Relaxed structures from a DFT study of an O vacancy near the interface of amorphous HfO2 on amorphous InGaZnO4

They can include metastable forms and reference structures, such as a clean host or a free molecule. Learned potentials proposed many of the starting structures, and made any amorphous part.

A reaction's end (Ga20HHf40In20O159Zn20, charge +1), relaxed in r2SCAN:
260
Lattice="11 0 0 0 11 0 0 0 26.3517" pbc="T T T"
O 7.866 1.058 0.061
O 6.053 8.411 0.098
In 1.723 9.333 0.228
O 4.368 5.724 0.444
O 5.183 0.099 0.466
Ga 0.869 4.36 0.717
O 3.439 8.291 0.678
In 9.528 2.178 0.897
O 10.374 5.612 0.883
Zn 5.252 2.033 1
O 0.218 7.984 1.12
O 7.626 9.792 1.536
Zn 7.002 7.541 1.585
O 7.197 5.46 1.679
In 4.85 9.593 1.833
In 1.901 1.069 1.915
In 9.708 9.601 1.858
O 0.765 10.318 1.852
O 0.767 2.869 1.987
O 1.849 5.395 1.981
Zn 7.282 0.613 2.085
O 3.678 2.182 2.197
Ga 9.005 5.534 2.249
In 3.643 6.635 2.211
O 8.806 7.484 2.303
O 6.631 2.441 2.38
Ga 0.666 6.801 2.477
O 9.275 0.859 2.631
O 9.23 3.68 2.65
Zn 6.19 4.24 2.848
O 5.379 7.77 2.771
O 3.222 10.48 2.844
Zn 2.96 3.808 2.876
O 1.998 7.852 3.149
O 5.864 10.883 3.417
O 4.53 4.916 3.457
O 10.476 5.954 3.639
Ga 1.634 9.648 3.579
Zn 4.258 0.98 3.722
In 0.123 3.873 3.791
Zn 8.148 2.491 3.872
O 10.363 9.329 3.926
O 1.248 0.665 4.093
O 7.707 5.998 4.516
In 9.15 7.641 4.506
In 10.216 0.416 4.589
O 2.022 4.03 4.573
In 5.835 7.195 4.723
Ga 6.859 10.408 4.86
O 3.723 6.871 4.958
O 7.315 8.677 4.992
O 6.806 3.27 5.105
O 8.197 0.706 5.228
O 10.201 2.664 5.185
O 3.779 1.775 5.408
O 2.105 9.489 5.442
In 3.686 4.842 5.521
Ga 7.308 4.839 5.898
In 2.054 0.676 6.085
Zn 5.458 2.191 6.123
Ga 3.053 8.07 6.13
O 5.685 5.646 6.312
O 6.027 0.132 6.362
O 9.962 7.573 6.448
O 0.001 10.797 6.494
O 4.789 8.549 6.737
Zn 0.434 8.857 6.732
Ga 10.635 3.097 6.927
Ga 7.779 1.016 7.089
O 0.138 4.812 7.324
O 8.395 4.916 7.388
O 1.864 7.499 7.398
O 3.324 4.539 7.543
Ga 9.817 6.124 7.518
Ga 4.927 10.205 7.518
O 1.01 1.979 7.607
Zn 5.642 7.041 7.679
O 3.204 10.833 7.729
O 6.491 2.25 7.792
O 9.213 2.2 7.767
Zn 1.78 5.667 8.023
O 8.521 10.637 8.067
In 10.45 0.451 8.445
O 7.274 7.317 8.658
O 0.679 9.613 8.827
In 7.832 3.497 8.977
Zn 2.038 2.394 9.134
O 5.808 10.467 9.097
Ga 4.282 4.597 9.179
O 4.584 6.549 9.217
O 10.407 6.684 9.237
In 7.635 9.232 9.241
Ga 2.439 10.109 9.261
Zn 5.563 1.483 9.475
O 3.92 2.759 9.572
O 6.115 4.512 9.88
O 2.508 5.491 10.026
Ga 0.016 8.33 9.983
O 3.695 9.024 10.044
O 2.108 0.574 10.287
O 10.173 0.949 10.447
O 7.316 1.98 10.421
O 9.338 3.954 10.359
In 6.39 6.591 10.487
Ga 3.259 7.228 10.483
O 9.375 8.96 10.525
Ga 9.753 5.698 10.658
O 1.29 2.952 10.909
O 1.479 7.918 11.05
O 6.602 8.839 11.1
Ga 5.031 9.937 11.099
O 5.018 0.796 11.284
In 8.467 0.598 11.508
Ga 1.842 4.61 11.542
O 8.251 6.327 11.496
Zn 0.688 0.398 11.616
In 3.31 1.9 11.574
O 0.132 5.329 11.835
Zn 6.571 2.936 11.923
O 4.632 6.76 11.864
In 10.368 3.208 12.065
O 3.481 3.956 12.177
In 8.665 8.266 12.418
O 0.233 9.822 12.59
H 8.535 10.195 12.709
O 4.408 9.52 12.813
Ga 4.538 5.23 12.863
Ga 1.069 8.211 12.934
O 10.578 1.449 13.118
O 7.359 1.501 13.055
O 6.183 4.363 13.115
O 2.464 0.952 13.238
O 10.403 7.392 13.348
O 2.04 6.573 13.401
Zn 5.556 8.199 13.493
O 1.087 3.773 13.557
Zn 7.826 5.623 13.58
O 7.264 7.497 13.704
O 9.438 4.444 13.811
Zn 10.216 10.595 13.977
Hf 0.205 5.616 14.089
Zn 3.245 10.284 14.098
Hf 1.282 2.012 14.483
O 4.284 5.507 14.69
O 1.851 8.774 14.666
Hf 7.114 1.04 14.933
O 5.396 2.268 15.232
O 8.755 10.863 15.24
Hf 2.961 7.089 15.254
O 4.707 8.147 15.316
O 0.487 0.217 15.453
Hf 5.636 4.247 15.46
O 7.362 5.123 15.53
O 1.623 5.602 15.808
O 10.166 5.958 15.838
O 5.832 10.767 15.83
O 8.225 2.367 15.869
O 2.678 2.503 15.88
O 10.898 2.701 15.908
O 3.127 10.703 15.997
Hf 9.149 4.236 16.153
Hf 9.83 1.077 16.539
Hf 4.311 1.186 16.634
Hf 1.268 9.709 16.707
Hf 5.783 8.948 16.832
O 7.465 7.957 16.951
O 2.341 7.84 17.113
O 10.734 8.222 17.101
O 5.396 4.366 17.386
Hf 0.537 6.382 17.408
Hf 1.68 3.334 17.513
O 10.829 4.316 17.624
O 10.423 10.582 17.776
O 8.274 4.639 17.919
O 5.778 1.477 18.036
O 5.026 7.388 17.963
Hf 6.72 6.098 18.227
Hf 8.998 8.723 18.152
O 9.283 1.938 18.294
O 3.404 2.292 18.287
O 2.188 10.295 18.34
O 2.055 5.138 18.543
O 5.005 9.935 18.513
O 7.885 10.374 18.489
O 0.956 2.004 18.73
Hf 3.478 8.499 19.046
Hf 5.178 3.216 19.176
Hf 9.78 3.74 19.289
O 10.545 6.145 19.293
O 8.085 7.195 19.256
Hf 9.657 0.388 19.645
Hf 6.265 0.249 19.737
Hf 2.496 0.835 19.738
O 1.616 7.785 19.697
O 5.807 5.297 19.764
O 9.952 9.03 19.948
O 6.798 2.5 20.169
O 4.512 1.268 20.377
Hf 1.339 5.775 20.365
O 8.579 4.751 20.506
O 0.497 0.177 20.629
O 2.948 9.928 20.622
O 0.351 4.055 20.719
O 4.217 7.601 20.676
O 9.654 2.183 20.757
O 4.124 3.825 20.801
O 8.071 0.146 20.879
Hf 9.23 6.637 20.938
Hf 0.746 9.128 21.071
O 2.229 2.019 21.409
O 5.954 9.917 21.436
Hf 4.639 5.718 21.618
O 0.122 7.03 21.745
Hf 7.502 3.538 21.755
Hf 0.334 2.255 21.886
O 7.911 7.821 21.871
O 2.505 5.919 21.98
Hf 4.095 2.335 22.335
O 6.489 5.202 22.305
Hf 4.155 9.222 22.27
Hf 7.875 9.776 22.387
O 2.057 8.679 22.609
O 10.062 9.561 22.559
O 4.001 0.224 22.841
O 8.931 5.611 22.848
O 6.132 2.42 22.88
O 5.071 7.388 23.096
O 4.128 4.296 23.222
O 8.691 2.893 23.264
O 0.581 0.828 23.452
O 0.385 3.413 23.525
Hf 1.512 6.952 23.459
Hf 7.229 6.728 23.567
O 8.495 0.116 24.001
O 7.234 8.769 24.108
O 3.247 2.122 24.3
Hf 9.676 4.421 24.358
Hf 10.377 10.425 24.376
O 3.94 9.27 24.513
O 6.104 0.309 24.563
Hf 7.288 1.997 24.589
O 0.069 6.027 24.6
O 2.937 6.346 24.705
Hf 4.109 0.246 24.873
O 5.874 5.843 24.892
O 0.593 8.634 24.886
Hf 1.187 2.066 25.007
Hf 3.996 4.356 25.192
O 8.474 6.352 25.253
Hf 4.566 7.426 25.331
O 8.23 3.605 25.626
O 5.564 3.067 25.728
Hf 7.255 10.031 25.789
O 10.777 0.807 25.919
O 10.736 3.348 25.93
Hf 10.142 7.284 25.878
O 9.284 9.258 25.906
O 2.25 3.699 26.009
O 2.37 0.402 26.114
Zn 6.868 4.858 26.235

A reaction's end (Ga20HHf40In20O159Zn20, charge +1), relaxed in r2SCAN:
260
Lattice="11 0 0 0 11 0 0 0 26.3517" pbc="T T T"
O 7.884 1.062 0.034
O 6.061 8.421 0.073
In 1.714 9.357 0.216
O 4.359 5.739 0.428
O 5.183 0.108 0.464
Ga 0.862 4.359 0.722
O 3.431 8.306 0.665
In 9.54 2.17 0.9
O 10.383 5.632 0.879
Zn 5.242 2.045 0.993
O 0.205 8.004 1.111
O 7.636 9.794 1.513
Zn 6.994 7.542 1.579
O 7.19 5.462 1.665
In 4.849 9.594 1.823
In 1.904 1.069 1.931
In 9.706 9.595 1.87
O 0.763 10.323 1.857
O 0.753 2.858 1.984
O 1.842 5.384 1.994
Zn 7.275 0.612 2.063
O 3.678 2.184 2.211
Ga 8.998 5.535 2.233
In 3.634 6.633 2.199
O 8.795 7.483 2.308
O 6.638 2.445 2.353
Ga 0.651 6.801 2.46
O 9.267 0.865 2.64
O 9.232 3.685 2.643
Zn 6.194 4.238 2.848
O 5.364 7.769 2.769
Zn 2.981 3.815 2.901
O 3.229 10.473 2.85
O 1.994 7.844 3.133
O 5.874 10.879 3.407
O 4.54 4.927 3.473
O 10.471 5.955 3.637
Ga 1.648 9.634 3.588
Zn 4.266 0.972 3.726
Zn 8.158 2.466 3.849
In 0.123 3.876 3.792
O 10.348 9.31 3.936
O 1.261 0.625 4.107
O 7.679 5.974 4.504
In 9.136 7.615 4.521
In 10.226 0.397 4.601
O 2.024 4.005 4.588
In 5.8 7.155 4.724
Ga 6.864 10.376 4.847
O 3.689 6.831 4.995
O 7.292 8.638 4.988
O 6.811 3.23 5.084
O 8.206 0.666 5.228
O 10.219 2.638 5.176
O 3.782 1.752 5.419
O 2.104 9.442 5.464
In 3.664 4.808 5.58
Ga 7.298 4.803 5.876
In 2.07 0.626 6.103
Zn 5.478 2.136 6.113
Ga 3.04 8.026 6.184
O 5.671 5.591 6.326
O 6.035 0.082 6.355
O 9.957 7.528 6.471
O 0.007 10.78 6.51
Zn 0.415 8.835 6.732
O 4.792 8.48 6.769
Ga 10.664 3.054 6.918
Ga 7.814 0.959 7.089
O 0.153 4.769 7.32
O 8.391 4.872 7.359
Ga 9.82 6.067 7.54
O 1.849 7.462 7.455
Ga 4.962 10.144 7.522
O 1.041 1.942 7.615
O 3.305 4.502 7.622
Zn 5.66 6.976 7.712
O 3.247 10.798 7.744
O 6.514 2.191 7.773
O 9.245 2.162 7.769
Zn 1.764 5.63 8.113
O 8.561 10.591 8.068
In 10.468 0.429 8.489
O 7.309 7.244 8.675
O 0.716 9.599 8.821
In 7.814 3.46 8.929
Zn 2.158 2.381 9.064
O 5.867 10.375 9.091
In 7.684 9.171 9.25
Ga 4.28 4.556 9.273
O 4.62 6.485 9.272
O 10.46 6.569 9.267
Ga 2.48 10.066 9.271
Zn 5.641 1.399 9.49
O 4.006 2.687 9.568
Ga 0.091 8.238 9.908
O 6.145 4.46 9.991
O 3.728 8.961 10.041
O 2.54 5.455 10.143
O 2.124 0.515 10.31
O 9.224 4.044 10.332
O 7.37 1.939 10.4
O 9.452 8.845 10.425
O 10.159 1.005 10.503
In 6.435 6.56 10.525
Ga 3.292 7.184 10.545
O 1.42 2.945 10.843
Ga 9.736 5.739 10.776
O 1.509 7.91 11.054
O 6.615 8.722 11.13
Ga 5.064 9.847 11.102
O 5.051 0.688 11.256
Zn 0.698 0.278 11.6
In 8.292 0.389 11.573
In 3.372 1.825 11.564
In 10.433 2.929 11.602
Ga 1.889 4.554 11.703
O 8.265 6.425 11.658
Zn 6.685 3.055 11.826
O 0.086 5.144 11.868
O 4.695 6.758 11.942
O 3.616 3.883 12.134
In 8.784 8.515 12.423
O 0.169 9.771 12.613
O 4.415 9.479 12.818
Ga 4.593 5.184 12.87
Ga 1.078 8.169 12.934
O 10.692 1.519 13.104
O 7.318 1.601 13.051
O 6.28 4.417 13.128
O 2.511 0.941 13.257
O 10.417 7.329 13.299
O 2.075 6.534 13.358
Zn 7.925 5.576 13.536
O 1.294 3.821 13.561
Zn 5.517 8.161 13.564
O 7.38 7.613 13.903
Zn 10.169 10.708 13.93
O 9.471 4.457 13.971
Hf 0.214 5.563 14.088
Zn 3.287 10.288 14.102
Hf 1.296 2.048 14.441
O 1.882 8.748 14.631
O 4.304 5.479 14.686
Hf 7.063 1.11 14.903
H 7.557 7.689 14.873
Hf 3.008 7.084 15.24
O 8.703 10.924 15.193
O 5.359 2.299 15.273
O 4.777 8.117 15.386
O 0.433 0.218 15.466
Hf 5.674 4.264 15.475
O 7.369 5.214 15.547
O 1.655 5.619 15.811
O 5.78 10.79 15.764
O 8.202 2.425 15.857
O 2.665 2.451 15.921
O 10.927 2.734 15.898
O 10.21 6.011 15.873
O 3.088 10.68 15.995
Hf 9.17 4.29 16.135
Hf 9.781 1.138 16.501
Hf 1.283 9.7 16.635
Hf 4.288 1.152 16.664
O 7.518 7.864 16.779
Hf 5.9 9.084 16.954
O 2.383 7.845 17.1
O 10.755 8.257 17.09
O 5.384 4.437 17.387
Hf 0.571 6.409 17.405
Hf 1.651 3.3 17.513
O 10.829 4.327 17.633
O 10.123 10.591 17.753
O 8.266 4.658 17.928
O 5.807 1.553 18.013
O 5.124 7.543 18.062
Hf 8.959 8.723 18.085
Hf 6.733 6.114 18.188
O 7.38 10.046 18.246
O 9.25 1.964 18.288
O 3.385 2.29 18.316
O 4.74 10.151 18.403
O 1.996 10.294 18.353
O 2.063 5.117 18.543
O 0.9 1.941 18.712
Hf 3.457 8.539 19.021
Hf 5.177 3.262 19.171
O 8.098 7.213 19.213
Hf 9.749 3.762 19.273
O 10.55 6.163 19.288
Hf 9.816 0.443 19.64
Hf 6.234 0.286 19.661
Hf 2.511 0.83 19.733
O 5.811 5.327 19.75
O 1.619 7.776 19.669
O 9.964 9.092 19.876
O 6.794 2.535 20.173
Hf 1.344 5.772 20.346
O 4.521 1.295 20.378
O 8.577 4.778 20.511
O 8.106 0.066 20.631
O 2.949 9.94 20.595
O 0.551 0.2 20.681
O 0.344 4.071 20.708
O 4.208 7.641 20.67
O 9.673 2.197 20.765
O 4.126 3.859 20.796
Hf 9.231 6.657 20.916
Hf 0.748 9.12 21.036
O 2.239 2.054 21.379
O 5.958 9.972 21.401
Hf 4.636 5.757 21.598
O 0.118 7.065 21.727
Hf 7.482 3.584 21.753
O 7.903 7.851 21.828
Hf 0.352 2.3 21.891
O 2.502 5.941 21.967
Hf 4.097 2.36 22.323
O 6.48 5.246 22.298
Hf 4.158 9.243 22.255
Hf 7.879 9.807 22.304
O 10.061 9.594 22.508
O 2.062 8.7 22.584
O 3.996 0.245 22.83
O 8.929 5.655 22.842
O 6.132 2.444 22.878
O 5.071 7.425 23.085
O 8.692 2.934 23.242
O 4.127 4.319 23.211
O 0.588 0.857 23.447
Hf 1.51 6.977 23.443
O 0.391 3.446 23.531
Hf 7.23 6.769 23.558
O 8.495 0.167 23.921
O 7.252 8.819 24.051
O 3.245 2.144 24.291
Hf 10.364 10.45 24.338
Hf 9.67 4.449 24.351
O 3.937 9.292 24.503
O 6.102 0.335 24.561
Hf 7.301 2.014 24.571
O 0.068 6.053 24.585
O 2.931 6.365 24.689
Hf 4.109 0.267 24.864
O 5.876 5.876 24.879
O 0.592 8.66 24.864
Hf 1.185 2.077 25.012
Hf 3.985 4.367 25.178
O 8.473 6.386 25.245
Hf 4.555 7.443 25.32
O 8.219 3.63 25.602
O 5.553 3.09 25.728
Hf 7.256 10.041 25.763
O 10.774 0.807 25.903
O 10.724 3.357 25.928
Hf 10.142 7.312 25.858
O 9.278 9.281 25.861
O 2.243 3.712 26.006
O 2.373 0.425 26.116
Zn 6.843 4.863 26.223

A reaction's end (Ga20HHf40In20O159Zn20, charge +1), relaxed in r2SCAN:
260
Lattice="11 0 0 0 11 0 0 0 26.3517" pbc="T T T"
O 7.869 1.057 0.06
O 6.052 8.411 0.1
In 1.722 9.333 0.23
O 4.367 5.723 0.444
O 5.183 0.099 0.468
Ga 0.868 4.358 0.719
O 3.438 8.289 0.678
In 9.531 2.175 0.899
O 10.374 5.611 0.882
Zn 5.248 2.033 1
O 0.216 7.982 1.121
O 7.626 9.79 1.536
Zn 6.997 7.535 1.586
O 7.194 5.456 1.679
In 4.849 9.59 1.832
In 1.898 1.066 1.915
In 9.706 9.596 1.859
O 0.761 10.316 1.853
O 0.763 2.865 1.988
O 1.846 5.391 1.985
Zn 7.278 0.612 2.08
O 3.674 2.179 2.2
Ga 9.003 5.531 2.245
In 3.641 6.631 2.211
O 8.802 7.481 2.303
O 6.63 2.44 2.375
Ga 0.663 6.798 2.478
O 9.271 0.86 2.635
O 9.229 3.679 2.65
O 5.375 7.767 2.774
O 3.219 10.475 2.844
Zn 2.959 3.804 2.881
Zn 6.19 4.236 2.853
O 1.996 7.849 3.149
O 5.86 10.881 3.413
O 4.528 4.912 3.46
O 10.472 5.952 3.64
Ga 1.632 9.644 3.581
Zn 4.253 0.974 3.723
In 0.12 3.871 3.792
Zn 8.148 2.482 3.866
O 10.357 9.323 3.927
O 1.246 0.655 4.096
O 7.699 5.995 4.516
In 9.143 7.635 4.506
In 10.213 0.41 4.59
O 2.018 4.023 4.578
In 5.826 7.19 4.727
Ga 6.855 10.402 4.855
O 3.713 6.858 4.962
O 7.308 8.67 4.993
O 6.802 3.265 5.095
O 8.193 0.698 5.228
O 10.201 2.656 5.184
O 3.771 1.769 5.407
O 2.099 9.479 5.447
In 3.681 4.831 5.53
Ga 7.302 4.831 5.893
In 2.05 0.668 6.09
Zn 5.454 2.184 6.114
Ga 3.043 8.057 6.133
O 5.679 5.633 6.314
O 6.018 0.124 6.354
O 9.955 7.565 6.45
O 10.995 10.791 6.496
O 4.783 8.533 6.737
Zn 0.427 8.851 6.733
Ga 10.634 3.085 6.926
Ga 7.771 1.006 7.087
O 0.132 4.801 7.326
O 8.388 4.908 7.385
O 1.856 7.486 7.404
Ga 9.813 6.115 7.517
Ga 4.922 10.192 7.51
O 1.005 1.969 7.614
O 3.321 4.528 7.554
Zn 5.633 7.025 7.684
O 3.2 10.823 7.732
O 6.483 2.245 7.781
O 9.208 2.192 7.765
Zn 1.775 5.653 8.03
O 8.514 10.627 8.065
In 10.44 0.442 8.448
O 7.269 7.295 8.659
O 0.672 9.605 8.826
In 7.827 3.49 8.963
Zn 2.027 2.382 9.147
O 5.809 10.448 9.084
Ga 4.269 4.582 9.2
O 4.584 6.524 9.224
O 10.405 6.667 9.238
In 7.63 9.214 9.233
Ga 2.433 10.098 9.263
Zn 5.551 1.462 9.467
O 3.914 2.742 9.578
O 6.112 4.488 9.928
O 2.502 5.474 10.041
Ga 0.014 8.317 9.978
O 3.689 9.003 10.033
O 2.1 0.559 10.296
O 10.147 0.946 10.449
O 7.291 1.979 10.394
O 9.306 3.948 10.38
In 6.387 6.585 10.498
Ga 3.251 7.212 10.488
O 9.372 8.945 10.514
Ga 9.746 5.691 10.664
O 1.282 2.937 10.92
O 1.475 7.915 11.05
O 6.593 8.818 11.091
Ga 5.02 9.909 11.094
O 5.013 0.76 11.27
In 8.422 0.607 11.489
O 8.251 6.329 11.507
Zn 0.665 0.402 11.607
In 3.32 1.879 11.579
Ga 1.839 4.588 11.565
O 0.126 5.321 11.837
Zn 6.6 3.027 11.869
O 4.623 6.759 11.866
In 10.353 3.209 12.08
O 3.494 3.943 12.174
In 8.677 8.274 12.414
O 0.211 9.819 12.582
H 8.479 10.211 12.675
O 4.398 9.501 12.812
Ga 4.53 5.233 12.869
Ga 1.069 8.217 12.934
O 7.382 1.587 13.038
O 10.609 1.455 13.124
O 6.191 4.4 13.121
O 2.489 0.954 13.258
O 10.406 7.392 13.349
O 2.042 6.579 13.401
Zn 5.565 8.203 13.499
O 1.105 3.786 13.554
Zn 7.834 5.644 13.594
O 7.28 7.523 13.713
O 9.442 4.449 13.821
Zn 10.23 10.61 13.978
Hf 0.209 5.622 14.092
Zn 3.259 10.284 14.108
Hf 1.296 2.02 14.484
O 4.281 5.514 14.696
O 1.851 8.784 14.664
Hf 7.121 1.068 14.905
O 5.403 2.283 15.228
O 8.76 10.886 15.216
Hf 2.963 7.099 15.254
O 4.711 8.156 15.319
O 0.498 0.227 15.457
Hf 5.643 4.26 15.459
O 7.367 5.142 15.54
O 1.627 5.612 15.809
O 10.17 5.967 15.841
O 5.848 10.784 15.815
O 8.226 2.379 15.867
O 2.688 2.511 15.885
O 10.904 2.709 15.905
O 3.141 10.704 16.007
Hf 9.154 4.245 16.157
Hf 9.832 1.086 16.534
Hf 4.324 1.195 16.631
Hf 1.27 9.716 16.709
Hf 5.789 8.967 16.829
O 7.468 7.97 16.949
O 2.345 7.848 17.113
O 10.739 8.229 17.103
O 5.4 4.375 17.385
Hf 0.543 6.39 17.411
Hf 1.687 3.339 17.516
O 10.836 4.322 17.625
O 10.421 10.589 17.77
O 8.278 4.645 17.922
O 5.785 1.487 18.037
O 5.033 7.402 17.963
Hf 6.722 6.108 18.224
Hf 9.001 8.73 18.151
O 9.288 1.946 18.289
O 3.41 2.297 18.289
O 2.183 10.299 18.345
O 2.061 5.144 18.544
O 5.005 9.949 18.508
O 7.885 10.381 18.489
O 0.962 2.009 18.73
Hf 3.483 8.506 19.045
Hf 5.183 3.224 19.176
Hf 9.784 3.746 19.288
O 10.548 6.149 19.294
O 8.089 7.201 19.254
Hf 9.661 0.394 19.642
Hf 6.269 0.258 19.738
Hf 2.502 0.841 19.738
O 1.619 7.789 19.696
O 5.809 5.305 19.761
O 9.956 9.04 19.946
O 6.802 2.506 20.171
O 4.516 1.274 20.379
Hf 1.343 5.78 20.366
O 8.582 4.755 20.506
O 0.5 0.183 20.629
O 2.953 9.934 20.622
O 0.355 4.059 20.721
O 4.22 7.607 20.675
O 9.658 2.188 20.754
O 4.128 3.83 20.801
O 8.075 0.151 20.879
Hf 9.232 6.639 20.937
Hf 0.749 9.134 21.069
O 2.233 2.023 21.41
O 5.957 9.922 21.435
Hf 4.642 5.723 21.617
O 0.124 7.034 21.745
Hf 7.507 3.543 21.756
Hf 0.336 2.258 21.885
O 7.913 7.823 21.871
O 2.509 5.925 21.981
Hf 4.099 2.339 22.336
O 6.49 5.205 22.304
Hf 4.158 9.226 22.269
Hf 7.878 9.778 22.385
O 2.059 8.684 22.608
O 10.065 9.563 22.558
O 4.004 0.227 22.842
O 8.932 5.611 22.848
O 6.136 2.423 22.882
O 5.072 7.391 23.095
O 4.13 4.298 23.221
O 8.696 2.892 23.263
O 0.583 0.829 23.452
O 0.388 3.414 23.526
Hf 1.513 6.957 23.459
Hf 7.231 6.729 23.569
O 8.497 0.118 24
O 7.235 8.772 24.107
O 3.249 2.125 24.302
Hf 9.677 4.422 24.358
Hf 10.379 10.426 24.375
O 3.943 9.271 24.513
O 6.105 0.311 24.565
Hf 7.293 1.996 24.587
O 0.071 6.029 24.599
O 2.937 6.348 24.705
Hf 4.11 0.248 24.874
O 5.875 5.846 24.892
O 0.594 8.635 24.886
Hf 1.188 2.067 25.007
Hf 3.994 4.356 25.192
O 8.476 6.354 25.252
Hf 4.566 7.427 25.33
O 8.229 3.606 25.622
O 5.563 3.07 25.731
Hf 7.256 10.03 25.789
O 10.779 0.806 25.92
O 10.736 3.347 25.931
Hf 10.143 7.284 25.876
O 9.285 9.258 25.905
O 2.249 3.699 26.01
O 2.371 0.401 26.115
Zn 6.86 4.85 26.236
